Relaxed point defects in MgSi (P21/m)

Each is one defect in a periodic cell, named by the atoms that it adds and removes. Nearby atoms may have rearranged, and its site needn't be the most stable one. Unless it was free, the lattice is the bulk crystal's, which may come from another functional.

Cd in place of one Mg atom (CdMg35Si36), relaxed in r2SCAN:
72
Lattice="10.3334 0 -0.0224 0 10.8256 0 8.7869 21.6512 12.1534" pbc="T T T"
Mg 3.78 2.709 0.689
Mg 8.947 2.711 0.664
Mg 3.784 6.315 0.674
Mg 8.943 6.315 0.664
Mg 3.78 9.921 0.689
Mg 8.947 9.919 0.664
Si 1.177 6.315 1.526
Si 6.34 6.315 1.519
Si 1.177 9.926 1.539
Si 6.347 9.918 1.526
Si 1.177 13.529 1.539
Si 6.347 13.537 1.526
Si 2.377 4.515 2.522
Si 7.544 4.518 2.516
Si 2.377 8.115 2.522
Si 7.544 8.112 2.516
Si 2.371 11.728 2.547
Si 7.541 11.728 2.514
Mg 10.103 8.108 3.337
Mg 10.098 11.728 3.343
Mg 10.103 15.347 3.337
Mg 4.938 8.11 3.357
Mg 4.936 11.728 3.365
Mg 4.938 15.346 3.357
Mg 7.522 9.914 4.695
Mg 12.694 9.9 4.697
Mg 7.522 13.541 4.695
Mg 12.694 13.555 4.697
Mg 7.525 17.141 4.713
Mg 12.696 17.141 4.7
Si 10.131 9.906 5.546
Si 10.131 13.55 5.546
Si 4.979 13.542 5.585
Si 4.97 17.141 5.606
Si 10.143 17.141 5.583
Si 4.979 20.739 5.585
Si 8.969 11.728 6.515
Si 14.184 11.728 6.551
Si 8.963 15.333 6.553
Si 14.122 15.332 6.551
Si 8.963 18.949 6.553
Si 14.122 18.949 6.551
Mg 6.411 15.337 7.431
Mg 11.572 15.35 7.429
Mg 6.411 18.944 7.431
Mg 11.572 18.931 7.429
Mg 6.439 22.553 7.442
Cd 11.644 22.553 7.373
Mg 9.014 17.141 8.787
Mg 14.179 17.141 8.778
Mg 9.023 20.756 8.773
Mg 14.187 20.751 8.792
Mg 9.023 24.351 8.773
Mg 14.187 24.355 8.792
Si 16.749 20.745 9.605
Si 11.577 20.764 9.629
Si 11.577 24.343 9.629
Si 16.749 24.362 9.605
Si 11.58 27.966 9.622
Si 16.743 27.966 9.604
Si 12.781 18.947 10.611
Si 17.948 18.943 10.596
Si 12.786 22.553 10.643
Si 17.949 22.553 10.589
Si 12.781 26.159 10.611
Si 17.948 26.163 10.596
Mg 10.176 22.553 11.474
Mg 15.352 22.553 11.464
Mg 10.179 26.156 11.464
Mg 15.344 26.165 11.456
Mg 10.179 29.776 11.464
Mg 15.344 29.767 11.456
